Relaxed structures: Fm-3m Ag(100) on Pm-3m CsHgF3(100)

5 cells of Ag(100) on 2 of CsHgF3(100), with [031] along [011]; the film is strained by +0.2% and +0.2% in the plane and −0.3% along its normal. The learned potential PET-MAD placed the film on the substrate, for up to three pairs of terminations. DFT then relaxed up to 6 Å on each side of the interface, with the rest of the substrate held and the rest of the film rigid, and the same atoms of each slab alone.

The interface (Ag30Cs10F30Hg10), relaxed in r2SCAN+rVV10:
80
Lattice="4.5725 4.5725 0 -4.5725 4.5725 0 0 0 46.08" pbc="T T F"
F 2.279 2.288 6.537
F 2.279 6.86 6.537
Cs -0.005 4.571 6.748
Cs 4.567 4.571 6.748
Hg -2.289 2.289 8.78
F -0.003 2.275 8.831
Hg 2.284 2.289 8.78
F -2.294 4.574 8.832
F 2.279 4.574 8.832
F -0.003 6.847 8.831
Cs -0.004 4.569 11.121
Cs 4.569 4.569 11.121
F -2.288 6.856 11.071
F 2.284 6.856 11.071
Hg -2.286 2.286 13.358
F 0 2.286 13.358
Hg 2.286 2.286 13.358
F -2.286 4.572 13.358
F 2.286 4.572 13.358
F 0 6.859 13.358
Cs 0 0 15.644
F -2.286 2.286 15.644
F 2.286 2.286 15.644
Cs 0 4.572 15.644
Hg -2.286 2.286 17.931
F 0 2.286 17.931
Hg 2.286 2.286 17.931
F -2.286 4.572 17.931
F 2.286 4.572 17.931
F 0 6.859 17.931
Cs 0 0 20.217
F -2.286 2.286 20.217
F 2.286 2.286 20.217
Cs 0 4.572 20.217
Hg -2.286 2.286 22.503
F 0 2.286 22.503
Hg 2.286 2.286 22.503
F -2.286 4.572 22.503
F 2.286 4.572 22.503
F 0 6.859 22.503
Cs -0.004 4.551 24.732
Cs 4.568 4.567 24.679
F -2.228 6.85 24.774
F 2.243 6.875 24.864
F 0.132 1.736 27.019
Hg 2.27 2.32 27.037
Hg -2.291 2.326 27.151
F -0.251 7.761 27.317
F 1.505 4.503 27.353
F -1.443 4.764 27.396
Ag 0.08 4.653 29.261
Ag -0.8 1.892 29.412
Ag 2.85 3.762 29.43
Ag -2.679 5.535 29.476
Ag 0.982 7.409 29.46
Ag 1.001 2.84 31.393
Ag -1.709 3.728 31.417
Ag 1.891 5.556 31.405
Ag -0.826 6.46 31.409
Ag 0.076 0.079 31.458
Ag -0.83 1.903 33.462
Ag 2.825 3.728 33.469
Ag 0.088 4.646 33.462
Ag -2.657 5.563 33.468
Ag 1.004 7.389 33.457
Ag 1 2.817 35.491
Ag -1.743 3.731 35.491
Ag -4.487 4.646 35.491
Ag 1.915 5.56 35.491
Ag -0.829 6.475 35.491
Ag -0.832 1.9 37.533
Ag 2.826 3.729 37.533
Ag 0.083 4.644 37.533
Ag -2.661 5.558 37.533
Ag 0.997 7.387 37.533
Ag 0.997 2.816 39.535
Ag -1.747 3.731 39.535
Ag -4.49 4.646 39.535
Ag 1.911 5.56 39.535
Ag -0.832 6.474 39.535

The strained slab of Fm-3m Ag(100) alone (Ag30), relaxed in r2SCAN+rVV10:
30
Lattice="4.5725 4.5725 0 -4.5725 4.5725 0 0 0 24" pbc="T T F"
Ag -0.832 1.896 6.941
Ag 2.826 3.725 6.941
Ag 0.082 4.64 6.941
Ag -2.661 5.554 6.941
Ag 0.997 7.383 6.941
Ag 0.997 2.81 8.944
Ag -1.746 3.724 8.944
Ag -4.49 4.639 8.944
Ag 1.912 5.553 8.944
Ag -0.832 6.468 8.944
Ag -0.831 1.895 10.985
Ag 2.827 3.724 10.985
Ag 0.084 4.638 10.985
Ag -2.66 5.553 10.985
Ag 0.998 7.382 10.985
Ag 1 2.809 13.015
Ag -1.744 3.723 13.015
Ag -4.487 4.638 13.015
Ag 1.914 5.552 13.015
Ag -0.829 6.467 13.015
Ag -0.832 1.893 15.057
Ag 2.826 3.722 15.057
Ag 0.082 4.636 15.057
Ag -2.661 5.551 15.057
Ag 0.997 7.38 15.057
Ag 0.996 2.809 17.059
Ag -1.747 3.723 17.059
Ag -4.491 4.638 17.059
Ag 1.911 5.552 17.059
Ag -0.833 6.467 17.059

The interface (Ag30Cs10F30Hg10), relaxed in r2SCAN+rVV10:
80
Lattice="4.5725 4.5725 0 -4.5725 4.5725 0 0 0 48" pbc="T T F"
F -0.002 2.28 7.333
Hg 2.282 2.286 7.316
F -2.292 4.573 7.328
F 2.281 4.573 7.328
F -0.002 6.853 7.333
Hg 2.282 6.859 7.316
Cs -0.004 4.569 9.571
Cs 4.569 4.569 9.571
F -2.288 6.853 9.636
F 2.285 6.853 9.636
Hg -2.286 2.286 11.908
F 0 2.286 11.908
Hg 2.286 2.286 11.908
F -2.286 4.572 11.908
F 2.286 4.572 11.908
F 0 6.859 11.908
Cs 0 0 14.194
F -2.286 2.286 14.194
F 2.286 2.286 14.194
Cs 0 4.572 14.194
Hg -2.286 2.286 16.48
F 0 2.286 16.48
Hg 2.286 2.286 16.48
F -2.286 4.572 16.48
F 2.286 4.572 16.48
F 0 6.859 16.48
Cs 0 0 18.767
F -2.286 2.286 18.767
F 2.286 2.286 18.767
Cs 0 4.572 18.767
Hg -2.286 2.286 21.053
F 0 2.286 21.053
Hg 2.286 2.286 21.053
F -2.286 4.572 21.053
F 2.286 4.572 21.053
F 0 6.859 21.053
Cs 0.001 4.571 23.227
Cs 4.571 4.572 23.226
F 2.282 2.316 23.359
F 2.29 6.825 23.359
F -2.289 4.57 25.51
F -0.001 2.283 25.59
F 2.284 4.569 25.642
F -0.001 6.855 25.578
Hg -2.284 6.851 25.651
Hg 2.281 6.86 25.651
Cs -4.543 4.582 27.492
Cs -0.034 4.556 27.493
F -2.356 2.513 28.004
F -2.221 6.623 28.003
Ag -2.732 3.14 30.429
Ag -1.853 5.984 30.429
Ag -0.007 2.276 30.616
Ag 3.636 4.116 30.672
Ag 0.924 5.008 30.674
Ag -0.964 4.128 32.533
Ag -3.622 4.995 32.533
Ag 1.819 3.158 32.602
Ag 2.741 5.965 32.602
Ag -0.007 6.848 32.561
Ag -0.007 2.275 34.613
Ag -2.753 3.193 34.624
Ag 3.658 4.108 34.612
Ag 0.901 5.015 34.612
Ag -1.833 5.93 34.624
Ag 1.823 3.19 36.655
Ag -0.921 4.104 36.655
Ag -3.665 5.019 36.655
Ag 2.737 5.933 36.655
Ag -0.007 6.848 36.655
Ag -0.01 2.273 38.696
Ag -2.753 3.188 38.696
Ag 3.648 4.103 38.696
Ag 0.905 5.017 38.696
Ag -1.839 5.931 38.696
Ag 1.819 3.19 40.698
Ag -0.924 4.104 40.698
Ag -3.668 5.019 40.698
Ag 2.733 5.933 40.698
Ag -0.01 6.848 40.698
